Relaxed point defects in Zr4N3 (C2/m)

Each is one defect in a periodic cell, named by the atoms that it adds and removes. Nearby atoms may have rearranged, and its site needn't be the most stable one. Unless it was free, the lattice is the bulk crystal's, which may come from another functional.

One interstitial N atom (N31Zr40), relaxed in r2SCAN with the lattice free:
71
Lattice="-4.3541 -8.1421 -5.5365 10.7683 0 0.023 -21.5367 -16.2842 -0.0459" pbc="T T T"
Zr -21.97 -21.168 -4.964
Zr -16.586 -22.8 -4.922
Zr -16.594 -19.529 -4.949
Zr -11.209 -17.916 -4.942
Zr -5.821 -16.285 -4.912
Zr -11.213 -14.658 -4.922
Zr -5.821 -13.031 -4.912
Zr -0.441 -11.399 -4.919
Zr -5.825 -9.786 -4.926
Zr -0.433 -8.148 -4.918
N -18.038 -21.181 -4.232
N -12.655 -19.545 -4.216
N -18.052 -17.915 -4.231
N -12.654 -16.285 -4.223
N -7.275 -14.658 -4.199
N -1.885 -13.03 -4.2
N -7.283 -11.4 -4.208
N -1.887 -9.77 -4.193
N 3.499 -8.135 -4.186
N -1.907 -6.516 -4.195
Zr -19.457 -19.546 -3.554
Zr -14.1 -21.215 -3.537
Zr -14.062 -17.92 -3.549
Zr -8.684 -16.288 -3.533
Zr -14.062 -14.658 -3.541
Zr -8.684 -13.027 -3.533
Zr -3.294 -11.395 -3.526
Zr -8.688 -9.77 -3.531
Zr -3.332 -8.101 -3.514
Zr 2.062 -6.516 -3.522
N -4.853 -6.516 -2.804
Zr -17.18 -17.92 -2.106
Zr -11.79 -16.288 -2.099
Zr -6.412 -14.658 -2.091
Zr -11.79 -13.027 -2.099
Zr -6.412 -11.395 -2.083
Zr -1.018 -9.77 -2.078
Zr -6.374 -8.101 -2.095
Zr -1 -6.516 -2.064
Zr 4.394 -4.93 -2.072
Zr -1.018 -3.262 -2.078
N -13.191 -17.915 -1.424
N -18.589 -16.285 -1.432
N -13.199 -14.658 -1.433
N -7.821 -13.03 -1.409
N -13.191 -11.4 -1.424
N -7.819 -9.77 -1.416
N -2.437 -8.135 -1.4
N 2.97 -6.516 -1.391
N -2.437 -4.896 -1.4
N 2.95 -3.261 -1.393
Zr -14.654 -16.285 -0.72
Zr -9.261 -14.658 -0.71
Zr -14.654 -13.031 -0.72
Zr -9.265 -11.399 -0.69
Zr -3.881 -9.786 -0.683
Zr -9.272 -8.148 -0.691
Zr -3.888 -6.516 -0.71
Zr 1.496 -4.884 -0.668
Zr 6.888 -3.245 -0.66
Zr 1.503 -1.632 -0.667
N -16.135 -14.658 -0.068
N -10.748 -9.774 -0.05
N -5.361 -8.134 -0.055
N -5.361 -4.897 -0.055
N -10.759 -16.276 -0.04
N -10.759 -13.039 -0.04
N -5.373 -11.399 -0.045
N 0.015 -6.516 -0.028
N 0.021 -3.257 -0.027
N 5.396 -1.632 -0.022
